Relaxed surfaces of Y5SiTe4 (I4/m)

Miller indices refer to the conventional cell with roughly a = 9.6 Å, c = 6.1 Å. A slab's termination, or an adsorbate's site, needn't be the most stable one. Unless it was free, the lattice is the bulk crystal's, which may come from another functional.

A (001) slab (3 Si, 12 Te and 15 Y atoms), relaxed in RPBE:
30
Lattice="9.7969 0 0 0 9.7969 0 0 0 21.4392" pbc="T T F"
Te 6.832 0.935 7.42
Te 0.935 2.965 7.42
Te 8.862 6.832 7.42
Te 2.965 8.862 7.42
Si 4.898 4.898 7.676
Y 3.977 2.22 7.789
Y 7.577 3.977 7.789
Y 2.22 5.82 7.789
Y 5.82 7.577 7.789
Y 0 0 7.985
Si 0 0 10.72
Y 7.143 0.946 10.72
Te 4.019 1.883 10.72
Y 0.946 2.654 10.72
Te 7.914 4.019 10.72
Y 4.898 4.898 10.72
Te 1.883 5.778 10.72
Y 8.851 7.143 10.72
Te 5.778 7.914 10.72
Y 2.654 8.851 10.72
Y 0 0 13.455
Y 3.977 2.22 13.65
Y 7.577 3.977 13.65
Y 2.22 5.82 13.65
Y 5.82 7.577 13.65
Si 4.898 4.898 13.763
Te 6.832 0.935 14.019
Te 0.935 2.965 14.019
Te 8.862 6.832 14.019
Te 2.965 8.862 14.019

A (001) slab with N added as an adsorbate (1 N, 3 Si, 12 Te and 15 Y atoms), relaxed in RPBE with the first 20 atoms held:
31
Lattice="9.7969 0 0 0 9.7969 0 0 0 21.4392" pbc="T T F"
Te 6.832 0.935 6.17
Te 0.935 2.965 6.17
Te 8.862 6.832 6.17
Te 2.965 8.862 6.17
Si 4.898 4.898 6.426
Y 3.977 2.22 6.539
Y 7.577 3.977 6.539
Y 2.22 5.82 6.539
Y 5.82 7.577 6.539
Y 0 0 6.735
Si 0 0 9.47
Y 7.143 0.946 9.47
Te 4.019 1.883 9.47
Y 0.946 2.654 9.47
Te 7.914 4.019 9.47
Y 4.898 4.898 9.47
Te 1.883 5.778 9.47
Y 8.851 7.143 9.47
Te 5.778 7.914 9.47
Y 2.654 8.851 9.47
Y 9.768 0.01 12.199
Y 4.003 2.066 12.388
Y 7.726 3.845 12.387
Si 5.038 4.671 12.536
Y 2.415 5.809 12.55
Y 5.726 7.435 12.551
Te 8.874 6.791 12.716
Te 2.871 8.959 12.686
Te 6.833 0.843 12.767
Te 1 2.947 12.758
N 4.34 6.076 13.44
